Relaxed structures from a DFT study of an O vacancy near the interface of amorphous Al2O3 on amorphous InGaZn4O7

They can include metastable forms and reference structures, such as a clean host or a free molecule. Learned potentials proposed many of the starting structures, and made any amorphous part.

A reaction's end (Al52Ga11HIn11O154Zn44, charge +1), relaxed in r2SCAN:
273
Lattice="11 0 0 0 11 0 0 0 25.5228" pbc="T T T"
Al 3.598 1.345 0.054
Zn 3.563 4.396 0.072
Zn 0.548 1.328 0.186
O 5.598 3.939 0.166
O 8.495 7.74 0.231
Zn 4.808 7.849 0.164
Al 10.63 4.583 0.351
Zn 2.151 6.944 0.415
Zn 10.51 7.922 0.437
Ga 6.62 0.671 0.468
In 7.392 5.642 0.638
H 6.149 9.521 0.583
O 7.067 9.843 0.607
O 3.127 8.797 0.742
Zn 8.687 2.217 1.489
O 2.918 5.545 1.461
O 3.981 1.871 1.698
O 10.479 1.517 1.855
O 6.876 1.344 2.131
O 7.814 3.841 2.079
O 0.859 7.595 2.117
O 10.759 4.509 2.151
Zn 4.554 6.534 2.188
In 7.859 8.424 2.167
In 5.722 3.191 2.314
Zn 1.325 5.675 2.611
O 7.877 6.414 2.568
Zn 2.476 8.894 2.61
Zn 10.816 10.86 2.817
O 9.618 9.3 2.951
O 1.741 10.651 3.034
Ga 3.075 0.965 3.069
Zn 0.335 2.788 3.182
O 4.914 4.941 3.25
In 8.901 4.814 3.617
O 3.869 7.857 3.59
O 7.003 9.591 3.607
Zn 10.699 7.791 3.69
O 2.181 2.462 3.781
O 4.434 10.992 3.822
Zn 6.319 0.626 3.869
O 5.482 2.548 4.386
Zn 5.313 8.935 4.434
O 1.966 5.485 4.452
In 3.453 3.889 4.645
Ga 8.683 10.038 4.603
O 10.207 3.359 4.719
O 10.309 0.162 4.775
Zn 5.804 5.796 4.754
O 9.953 6.299 4.842
O 1.015 8.389 4.993
Zn 2.702 7.299 5.086
O 7.692 0.449 5.335
O 7.599 5.024 5.315
Zn 1.023 10.339 5.33
O 6.4 7.412 5.561
Zn 4.331 0.529 5.705
In 0.381 4.847 5.727
O 9.003 8.628 5.728
Zn 9.465 1.621 5.893
Ga 8.164 6.88 5.899
O 4.687 4.729 6.049
O 2.486 0.278 6.193
In 6.461 3.278 6.19
O 5.126 9.775 6.179
O 1.866 3.619 6.644
In 10.759 7.996 6.734
O 3.322 7.757 6.85
Zn 6.681 10.832 6.921
O 5.429 1.478 7.034
Zn 1.569 1.696 7.019
O 8.21 2.471 7.134
Zn 5.421 8.186 7.252
O 0.596 6.172 7.399
Zn 2.866 9.619 7.422
O 0.798 9.595 7.46
O 10.742 1.531 7.561
O 8.848 6.958 7.701
Zn 4.695 5.158 7.939
O 6.237 4.041 8.216
Zn 2.39 6.802 8.211
O 6.794 9.609 8.412
Zn 9.72 2.894 8.521
Ga 1.999 3.865 8.511
O 5.637 6.769 8.531
Zn 4.264 1.217 8.573
Zn 0.074 10.925 8.657
Zn 7.014 2.354 8.78
O 2.591 2.15 8.888
Zn 7.287 5.614 8.892
Zn 10.258 5.734 8.941
O 3.888 10.327 8.922
O 3.145 5.151 9.116
In 8.38 8.525 9.207
O 8.8 4.49 9.32
O 0.415 4.038 9.397
O 9.554 10.175 9.683
O 2.332 7.779 9.81
O 5.72 1.399 9.931
O 8.589 2.058 10.059
Zn 5.711 10.237 10.061
O 10.425 7.181 10.222
O 1.189 0.007 10.264
O 7.542 7.068 10.423
Zn 5.534 7.291 10.392
In 2.86 9.631 10.684
Ga 8.577 0.389 10.814
In 2.175 1.727 10.984
Ga 1.074 7.29 11.028
Ga 8.442 3.689 11.097
Zn 3.478 5.128 11.211
O 4.772 8.848 11.237
O 6.62 3.925 11.321
O 7.219 10.317 11.305
Ga 5.434 2.489 11.377
Zn 0.43 4.414 11.364
Zn 10.812 10.025 11.419
O 3.732 3.209 11.52
Zn 8.989 6.949 11.744
O 3.512 0.331 11.803
O 9.625 4.953 11.82
O 4.949 6.151 11.934
O 1.71 5.798 12.016
O 1.202 8.828 12.031
O 9.773 0.438 12.196
O 0.735 2.681 12.153
O 9.408 8.651 12.639
Zn 6.477 5.312 12.758
O 8.456 2.659 12.865
Zn 4.739 7.85 12.974
Zn 7.75 9.584 13.014
O 5.658 1.626 13.107
Ga 10.189 2.005 13.131
Al 4.142 0.539 13.407
O 8.01 6.231 13.597
Zn 0.018 8.581 13.677
Zn 9.673 5.277 13.781
O 3.013 7.537 13.864
Zn 4.309 3.282 14.02
Al 2.004 6.081 14.006
Ga 7.116 2.432 14.099
Zn 1.583 2.684 14.137
O 6.342 8.312 14.1
O 2.716 4.437 14.209
O 0.219 6.664 14.213
O 3.213 1.673 14.278
O 6.181 4.078 14.315
O 4.231 9.985 14.32
O 0.219 1.243 14.4
O 10.511 3.714 14.38
O 7.207 10.627 14.596
O 1.236 9.615 14.826
Al 2.86 8.923 14.929
Al 7.579 7.307 14.96
Al 5.785 9.749 15.244
Al 0.368 10.993 15.539
O 7.788 1.886 15.751
O 9.051 7.821 15.833
O 9.712 10.423 15.948
Al 8.124 0.179 15.964
Al 5.888 4.768 16.041
O 4.348 5.7 15.992
O 1.823 6.019 15.98
Al 0.177 6.708 16.044
O 4.582 3.25 16.136
Al 10.742 3.76 16.1
Al 2.959 4.438 16.123
O 1.484 3.255 16.243
O 6.848 6.356 16.232
O 5.313 0.152 16.55
O 10.089 5.408 16.568
O 3.186 8.419 16.58
O 6.353 8.889 16.697
O 0.915 0.515 17.048
O 7.373 4.135 16.978
Al 9.731 8.966 16.96
Al 4.823 1.782 17.079
O 0.328 8.187 17.067
O 9.841 2.84 17.235
Al 3.494 6.499 17.381
Al 1.607 1.989 17.508
Al 7.944 2.517 17.52
Al 8.512 5.377 17.503
O 7.724 0.014 17.717
Al 6.411 7.453 17.791
Al 1.92 8.657 17.816
O 3.277 1.535 17.931
O 3.059 4.728 17.913
Al 6.066 10.237 17.968
O 6.143 2.308 18.203
O 5.008 6.555 18.422
O 7.763 6.593 18.571
O 2.414 7.2 18.62
O 9.47 9.43 18.664
O 2.204 10.032 18.845
O 1.081 2.926 18.911
O 8.768 1.896 19.101
Al 10.181 3.067 19.088
O 9.16 4.569 19.067
O 5.985 8.815 19.083
Al 8.92 0.134 19.235
Al 3.307 0.347 19.245
O 5.059 0.097 19.343
Al 2.481 4.164 19.448
Al 5.719 3.078 19.714
O 6.436 4.673 20.05
O 3.915 3.102 20.093
O 1.131 5.276 20.069
Al 8.179 5.609 20.127
Al 5.174 5.913 20.056
Al 10 8.498 20.051
O 0.724 8.399 20.161
O 10.672 0.238 20.27
Al 2.018 6.948 20.324
O 9.34 6.982 20.449
Al 1.179 10.133 20.422
Al 5.024 8.642 20.562
O 7.737 10.801 20.566
O 3.561 5.586 20.651
O 2.439 0.421 20.801
Al 6.077 0.323 20.854
O 10.519 3.021 20.939
O 3.298 8.341 20.985
O 5.866 2.045 21.15
O 5.823 7.14 21.182
Al 0.565 4.345 21.423
O 9.517 9.177 21.645
Al 10.739 1.421 21.664
O 5.322 9.948 21.705
Al 4.207 2.622 21.835
O 8.358 5.542 22.009
O 2.181 3.743 22.062
O 1.822 6.629 22.139
Al 9.022 7.283 22.163
Al 8.388 10.465 22.229
O 0.96 10.043 22.378
O 9.236 1.096 22.526
Al 3.261 5.335 22.511
Al 2.337 0.311 22.595
Al 2.932 8.078 22.746
O 3.946 1.139 22.791
O 4.688 4.077 22.802
O 1.051 1.608 22.955
O 10.778 4.801 22.966
Al 5.971 7.2 23.032
O 7.611 7.937 22.961
O 6.834 0.307 23.05
O 4.197 6.862 23.22
Al 8.948 4.579 23.325
O 10.4 7.476 23.285
O 7.549 3.363 23.366
Al 10.603 9.293 23.364
Al 5.052 10.569 23.409
Al 7.917 1.652 23.542
O 3.266 9.828 23.503
Al 0.8 6.351 23.659
Al 1.636 3.269 23.795
Al 6.034 4.193 23.94
O 8.944 9.913 23.905
O 2.261 5.094 24.099
O 6.524 5.862 24.149
O 1.89 7.854 24.218
O 5.782 8.798 24.238
Al 7.704 8.822 24.519
O 3.033 2.751 24.775
Al 2.086 9.558 25.005
O 5.047 0.425 25.096
O 0.383 3.17 25.131
O 9.029 4.745 25.112
O 0.261 9.542 25.089
O 8.071 1.503 25.276
O 0.293 6.152 25.433
O 2.163 0.316 25.485

A reaction's end (Al52Ga11HIn11O154Zn44, charge +1), relaxed in HSE06:
273
Lattice="11 0 0 0 11 0 0 0 25.5228" pbc="T T T"
Al 3.625 1.327 0.017
Zn 3.591 4.395 0.042
Zn 0.559 1.319 0.18
O 5.603 3.953 0.192
O 8.548 7.686 0.213
Al 10.71 4.571 0.324
Zn 5.003 8.705 0.321
Zn 2.24 6.981 0.35
Zn 10.539 7.904 0.378
Ga 6.631 0.422 0.512
In 7.551 5.625 0.597
O 6.938 9.622 0.605
O 3.143 8.871 0.75
H 5.527 7.286 1.231
Zn 8.652 2.155 1.444
O 2.978 5.607 1.412
O 3.988 1.853 1.668
O 10.476 1.519 1.837
O 6.864 1.284 2.109
O 7.855 3.825 2.058
O 10.814 4.523 2.118
O 0.887 7.613 2.102
In 7.864 8.453 2.112
In 5.759 3.163 2.26
Zn 4.438 6.554 2.321
O 7.83 6.422 2.521
Zn 1.351 5.708 2.568
Zn 2.414 8.932 2.612
Zn 10.796 10.879 2.83
O 9.608 9.305 2.941
Ga 3.078 0.984 3.046
O 1.728 10.698 3.009
Zn 0.333 2.808 3.151
O 4.93 4.923 3.229
In 8.895 4.822 3.601
O 3.835 7.918 3.608
O 7.006 9.557 3.608
Zn 10.693 7.801 3.663
O 4.421 0.034 3.845
O 2.203 2.493 3.753
Zn 6.312 0.645 3.88
O 5.556 2.582 4.345
O 1.995 5.49 4.423
Zn 5.341 8.929 4.456
In 3.481 3.895 4.592
Ga 8.653 10.011 4.591
O 10.209 3.377 4.688
O 10.274 0.145 4.78
Zn 5.822 5.742 4.761
O 9.98 6.281 4.785
O 0.99 8.396 4.989
Zn 2.673 7.322 5.102
O 7.679 0.418 5.347
O 7.622 5.037 5.312
Zn 0.96 10.334 5.385
O 6.358 7.384 5.567
Zn 4.264 0.47 5.732
In 0.397 4.849 5.681
O 8.99 8.584 5.693
Zn 9.434 1.595 5.907
Ga 8.124 6.877 5.9
O 4.676 4.689 6.036
O 2.427 0.259 6.237
In 6.444 3.246 6.192
O 5.119 9.759 6.188
O 1.819 3.626 6.661
In 10.726 7.961 6.708
O 3.279 7.76 6.872
Zn 6.643 10.837 6.929
O 5.377 1.475 7.013
Zn 1.542 1.712 7.041
O 8.177 2.456 7.137
Zn 5.37 8.173 7.265
O 0.559 6.159 7.374
O 0.725 9.56 7.465
Zn 2.788 9.606 7.481
O 10.711 1.51 7.574
O 8.817 6.971 7.696
Zn 4.685 5.151 7.933
O 6.233 4.047 8.193
Zn 2.344 6.791 8.226
O 6.773 9.628 8.434
Zn 9.699 2.879 8.537
Ga 1.973 3.867 8.521
O 5.623 6.763 8.541
Zn 4.244 1.217 8.583
Zn 0.041 10.903 8.674
Zn 7 2.384 8.81
O 2.564 2.154 8.897
Zn 7.283 5.618 8.885
O 3.855 10.33 8.937
Zn 10.249 5.725 8.96
O 3.128 5.149 9.1
In 8.343 8.532 9.188
O 8.783 4.482 9.333
O 0.399 4.043 9.415
O 9.52 10.155 9.697
O 2.312 7.793 9.813
O 5.698 1.412 9.936
O 8.572 2.057 10.076
Zn 5.7 10.25 10.089
O 10.442 7.151 10.249
O 1.181 10.995 10.267
O 7.546 7.085 10.417
Zn 5.533 7.283 10.406
In 2.851 9.63 10.702
Ga 8.57 0.389 10.83
In 2.161 1.712 10.989
Ga 1.084 7.284 11.05
Ga 8.433 3.683 11.118
Zn 3.478 5.113 11.239
O 4.758 8.845 11.238
O 6.614 3.905 11.348
O 7.2 10.354 11.341
Ga 5.415 2.48 11.398
Zn 0.42 4.409 11.39
Zn 10.796 9.999 11.42
O 3.715 3.193 11.494
Zn 8.99 6.956 11.744
O 3.494 0.327 11.82
O 9.61 4.942 11.84
O 4.953 6.149 11.947
O 1.714 5.791 12.03
O 1.205 8.824 12.041
O 9.786 0.442 12.184
O 0.735 2.668 12.159
O 9.42 8.657 12.646
Zn 6.473 5.3 12.785
O 8.462 2.646 12.889
Zn 4.736 7.856 12.984
Zn 7.757 9.586 13.027
O 5.642 1.631 13.127
Ga 10.194 1.992 13.138
Al 4.128 0.539 13.421
O 8.006 6.239 13.612
Zn 0.032 8.579 13.697
Zn 9.671 5.282 13.801
O 3.013 7.541 13.883
Al 2.014 6.081 14.037
Ga 7.12 2.421 14.118
Zn 4.314 3.262 14.086
O 6.349 8.327 14.101
Zn 1.575 2.688 14.155
O 2.727 4.437 14.227
O 0.229 6.667 14.232
O 3.2 1.669 14.286
O 6.187 4.066 14.34
O 4.232 9.988 14.336
O 0.206 1.244 14.421
O 10.531 3.725 14.396
O 7.219 10.636 14.609
O 1.243 9.627 14.848
Al 7.571 7.314 14.975
Al 2.862 8.925 14.95
Al 5.796 9.759 15.249
Al 0.37 0.001 15.565
O 7.801 1.883 15.769
O 9.04 7.824 15.848
Al 8.129 0.175 15.985
O 4.347 5.69 16.009
O 1.828 6.014 15.991
O 9.717 10.42 15.968
Al 10.759 3.771 16.112
Al 2.962 4.441 16.143
Al 5.894 4.771 16.06
Al 0.19 6.708 16.058
O 4.592 3.244 16.165
O 6.818 6.367 16.23
O 1.494 3.26 16.261
O 5.333 0.159 16.551
O 10.104 5.415 16.583
O 3.184 8.412 16.595
O 6.357 8.89 16.694
O 7.393 4.149 16.98
Al 9.729 8.96 16.974
O 0.909 0.539 17.066
Al 4.84 1.776 17.11
O 0.328 8.185 17.072
O 9.85 2.87 17.248
Al 3.504 6.495 17.398
Al 1.618 2 17.528
Al 7.962 2.53 17.524
Al 8.547 5.36 17.534
O 7.735 10.998 17.728
Al 6.421 7.448 17.788
Al 1.918 8.645 17.826
O 3.284 1.527 17.939
O 3.067 4.729 17.925
Al 6.078 10.232 17.965
O 6.167 2.325 18.209
O 5.016 6.562 18.434
O 7.777 6.584 18.565
O 2.409 7.189 18.624
O 9.481 9.42 18.677
O 2.201 10.024 18.843
O 1.093 2.935 18.928
O 8.788 1.888 19.087
Al 10.195 3.062 19.099
O 9.172 4.567 19.093
O 5.995 8.813 19.074
Al 8.934 0.128 19.236
Al 3.316 0.329 19.241
O 5.075 0.113 19.311
Al 2.512 4.175 19.468
Al 5.735 3.09 19.716
O 3.94 3.104 20.094
O 6.449 4.683 20.055
O 1.148 5.271 20.08
Al 8.178 5.61 20.139
Al 5.191 5.925 20.068
Al 9.996 8.498 20.075
O 0.722 8.397 20.172
O 10.666 0.233 20.271
Al 2.027 6.946 20.329
Al 1.174 10.134 20.42
O 9.313 6.991 20.472
O 3.577 5.572 20.637
Al 5.044 8.633 20.553
O 7.755 10.803 20.563
Al 6.096 0.335 20.827
O 2.443 0.41 20.789
O 10.528 3.003 20.949
O 3.318 8.321 20.969
O 5.886 2.051 21.139
O 5.855 7.148 21.188
Al 0.597 4.314 21.416
O 5.306 9.976 21.645
Al 10.742 1.401 21.676
O 9.509 9.174 21.666
Al 4.235 2.624 21.834
O 2.223 3.731 22.047
O 8.384 5.504 22.02
O 1.842 6.624 22.133
Al 9.027 7.254 22.195
Al 8.385 10.471 22.234
O 0.935 10.079 22.37
Al 3.29 5.325 22.495
Al 2.344 0.315 22.578
O 9.242 1.096 22.555
Al 2.979 8.053 22.731
O 3.957 1.139 22.777
O 4.727 4.069 22.811
O 1.07 1.619 22.938
O 6.828 0.308 23.002
O 10.819 4.779 22.956
O 7.635 7.867 23.027
Al 5.963 7.204 23.065
O 4.211 6.811 23.162
Al 9.001 4.523 23.3
O 10.433 7.468 23.276
Al 10.59 9.294 23.344
O 7.569 3.348 23.416
Al 5.064 10.564 23.353
O 3.26 9.827 23.462
Al 7.897 1.622 23.568
Al 0.831 6.339 23.639
Al 1.678 3.256 23.775
O 8.925 9.9 23.909
Al 6.053 4.199 23.972
O 2.289 5.082 24.082
O 5.756 8.842 24.074
O 6.514 5.873 24.239
O 1.93 7.863 24.201
Al 7.684 8.819 24.555
O 3.076 2.746 24.753
Al 2.089 9.575 24.956
O 5.04 0.348 25.087
O 0.447 3.157 25.124
O 9.113 4.697 25.081
O 0.274 9.536 25.058
O 8.005 1.392 25.286
O 2.171 0.325 25.432
O 0.351 6.147 25.417

A reaction's end (Al52Ga11HIn11O154Zn44, charge +1), relaxed in HSE06:
273
Lattice="11 0 0 0 11 0 0 0 25.5228" pbc="T T T"
Al 3.619 1.335 0.018
O 5.58 3.924 0.141
Zn 3.535 4.365 0.076
Zn 0.561 1.335 0.199
O 8.552 7.682 0.23
Al 10.701 4.585 0.342
Zn 2.273 7.002 0.379
Zn 10.56 7.906 0.437
Zn 5.078 8.462 0.421
Ga 6.621 0.433 0.515
O 6.976 9.649 0.598
O 3.171 8.875 0.74
In 7.633 5.682 0.796
O 3.014 5.611 1.423
Zn 8.653 2.169 1.456
O 3.989 1.876 1.661
O 10.479 1.532 1.851
O 6.868 1.313 2.106
O 7.867 3.865 2.09
O 10.842 4.521 2.131
O 0.892 7.612 2.108
In 7.858 8.493 2.135
Zn 4.654 6.586 2.152
In 5.763 3.177 2.254
Zn 1.396 5.714 2.578
Zn 2.467 8.923 2.612
O 8.154 6.5 2.656
Zn 10.826 10.883 2.841
O 9.623 9.329 2.948
Ga 3.092 0.987 3.043
O 1.756 10.696 2.983
Zn 0.367 2.81 3.161
O 4.984 4.954 3.195
O 3.888 7.884 3.569
O 7.019 9.602 3.629
In 8.969 4.805 3.681
Zn 10.681 7.793 3.666
O 4.44 0.047 3.839
O 2.23 2.499 3.756
Zn 6.332 0.656 3.885
O 5.556 2.598 4.342
O 2.024 5.482 4.432
Zn 5.344 8.932 4.434
In 3.532 3.913 4.552
Ga 8.682 10.03 4.605
O 10.258 3.376 4.713
O 10.303 0.158 4.792
Zn 5.839 5.769 4.751
O 10.037 6.288 4.9
O 1.022 8.394 4.967
Zn 2.72 7.324 5.07
O 7.634 5.038 5.326
O 7.705 0.441 5.356
Zn 0.973 10.322 5.403
O 6.392 7.398 5.564
Zn 4.277 0.481 5.726
In 0.457 4.846 5.721
O 9.015 8.599 5.702
Zn 9.454 1.595 5.929
Ga 8.154 6.884 5.903
O 4.698 4.709 6.023
O 2.444 0.26 6.242
In 6.458 3.261 6.194
O 5.129 9.763 6.176
O 1.848 3.618 6.695
In 10.762 7.934 6.683
O 3.3 7.755 6.86
Zn 6.653 10.841 6.92
O 5.391 1.483 7.01
Zn 1.56 1.708 7.058
O 8.195 2.473 7.143
Zn 5.393 8.174 7.247
O 0.598 6.157 7.418
O 0.746 9.543 7.458
Zn 2.82 9.602 7.465
O 10.728 1.506 7.588
O 8.831 6.971 7.705
Zn 4.697 5.162 7.922
O 6.242 4.054 8.196
Zn 2.374 6.801 8.233
O 6.786 9.636 8.428
Zn 9.716 2.881 8.547
Ga 1.992 3.869 8.547
O 5.637 6.771 8.535
Zn 4.257 1.219 8.579
Zn 0.057 10.884 8.668
Zn 7.011 2.39 8.807
O 2.583 2.155 8.922
Zn 7.3 5.625 8.875
O 3.87 10.331 8.934
Zn 10.267 5.728 8.971
O 3.154 5.15 9.115
In 8.356 8.533 9.171
O 8.796 4.487 9.337
O 0.415 4.036 9.437
O 9.53 10.153 9.698
O 2.337 7.789 9.829
O 5.707 1.419 9.934
O 8.581 2.06 10.078
Zn 5.712 10.251 10.081
O 10.457 7.151 10.264
O 1.19 10.991 10.267
O 7.556 7.095 10.412
Zn 5.545 7.29 10.401
In 2.862 9.634 10.697
Ga 8.58 0.39 10.825
In 2.163 1.712 10.998
Ga 8.439 3.687 11.116
Ga 1.099 7.286 11.058
Zn 3.49 5.118 11.231
O 4.77 8.851 11.238
O 6.62 3.906 11.349
O 7.203 10.369 11.342
Ga 5.422 2.481 11.397
Zn 0.427 4.411 11.405
Zn 10.804 9.999 11.417
O 3.724 3.198 11.528
Zn 8.997 6.961 11.739
O 3.496 0.33 11.823
O 9.614 4.943 11.844
O 4.96 6.155 11.943
O 1.723 5.793 12.04
O 1.211 8.827 12.048
O 9.794 0.441 12.183
O 0.739 2.666 12.172
O 9.418 8.658 12.653
Zn 6.476 5.302 12.781
O 8.46 2.645 12.891
Zn 4.735 7.858 12.977
Zn 7.757 9.592 13.021
O 5.641 1.633 13.129
Ga 10.19 1.99 13.139
Al 4.128 0.544 13.424
O 8.004 6.24 13.611
Zn 0.032 8.579 13.695
Zn 9.666 5.283 13.8
O 3.014 7.544 13.885
Al 2.012 6.085 14.033
Ga 7.115 2.424 14.116
Zn 4.302 3.271 14.056
O 6.348 8.329 14.098
Zn 1.569 2.684 14.161
O 2.713 4.438 14.233
O 0.228 6.666 14.236
O 3.198 1.67 14.293
O 6.18 4.068 14.337
O 4.23 9.992 14.338
O 0.192 1.248 14.435
O 10.521 3.728 14.401
O 7.213 10.645 14.604
Al 2.858 8.931 14.946
O 1.238 9.63 14.853
Al 7.569 7.316 14.97
Al 5.796 9.759 15.239
Al 0.359 -0.001 15.569
O 7.787 1.888 15.771
O 9.04 7.817 15.848
Al 8.12 0.181 15.982
O 4.341 5.693 15.996
O 1.828 6.027 15.999
O 9.705 10.419 15.973
Al 10.747 3.771 16.116
Al 2.96 4.437 16.136
Al 5.884 4.773 16.052
Al 0.181 6.709 16.059
O 4.58 3.249 16.158
O 6.819 6.367 16.229
O 1.483 3.263 16.264
O 5.319 0.163 16.556
O 10.097 5.416 16.595
O 3.178 8.417 16.593
O 6.371 8.901 16.683
O 7.375 4.149 16.989
Al 9.716 8.958 16.973
O 0.894 0.537 17.073
Al 4.822 1.784 17.101
O 0.317 8.189 17.073
O 9.835 2.871 17.251
Al 3.48 6.504 17.373
Al 1.604 2.001 17.526
Al 7.943 2.527 17.527
Al 8.529 5.365 17.535
O 7.724 0.013 17.728
Al 6.411 7.454 17.773
Al 1.906 8.65 17.818
O 3.271 1.527 17.939
O 3.059 4.735 17.917
Al 6.069 10.247 17.959
O 6.145 2.322 18.214
O 4.998 6.573 18.41
O 7.759 6.589 18.572
O 2.396 7.194 18.618
O 9.45 9.409 18.678
O 2.186 10.023 18.844
O 1.078 2.938 18.926
O 5.972 8.822 19.046
O 8.772 1.89 19.093
Al 10.175 3.064 19.097
O 9.148 4.565 19.1
Al 8.915 0.127 19.235
Al 3.294 0.334 19.244
O 5.049 0.093 19.346
Al 2.49 4.177 19.448
Al 5.713 3.098 19.716
Al 5.168 5.946 20.041
O 3.915 3.114 20.078
O 6.424 4.697 20.062
O 1.135 5.274 20.074
Al 8.153 5.604 20.146
Al 9.966 8.478 20.07
O 0.692 8.39 20.164
O 10.643 0.226 20.27
Al 2.003 6.952 20.319
Al 1.152 10.125 20.417
O 9.301 6.964 20.49
Al 4.989 8.683 20.5
O 3.566 5.59 20.634
O 7.736 10.805 20.563
O 2.411 0.415 20.787
Al 6.082 0.341 20.867
O 10.515 3.006 20.946
O 3.279 8.35 20.956
O 5.857 2.063 21.141
O 5.827 7.201 21.134
Al 0.588 4.314 21.408
Al 10.734 1.401 21.667
O 9.474 9.15 21.661
O 5.304 9.952 21.671
Al 4.185 2.628 21.817
O 2.215 3.727 22.036
O 8.344 5.507 22.065
O 1.824 6.634 22.128
Al 9.017 7.254 22.209
Al 8.383 10.473 22.225
O 0.916 10.066 22.365
Al 3.275 5.337 22.482
Al 2.323 0.314 22.578
O 9.239 1.093 22.552
Al 2.936 8.08 22.72
O 3.935 1.141 22.762
O 4.71 4.064 22.791
O 1.052 1.62 22.931
Al 5.906 7.354 22.95
O 6.82 0.32 22.984
O 10.817 4.771 22.956
O 4.195 6.85 23.133
O 7.615 7.83 23.064
Al 9.023 4.526 23.318
O 10.425 7.463 23.281
O 7.578 3.35 23.42
Al 10.585 9.285 23.365
Al 5.043 10.564 23.381
O 3.238 9.838 23.459
Al 7.904 1.613 23.574
Al 0.836 6.351 23.658
Al 1.649 3.263 23.767
Al 6.032 4.096 23.946
O 8.912 9.892 23.899
O 2.286 5.085 24.067
O 5.737 8.853 24.101
O 6.326 5.898 24.213
O 1.925 7.86 24.208
Al 7.679 8.819 24.58
O 3.039 2.741 24.748
H 5.59 6.082 24.823
Al 2.098 9.576 24.976
O 5.049 0.404 25.065
O 0.409 3.167 25.112
O 9.079 4.747 25.102
O 0.274 9.532 25.067
O 8.005 1.407 25.291
O 2.165 0.331 25.438
O 0.358 6.147 25.425
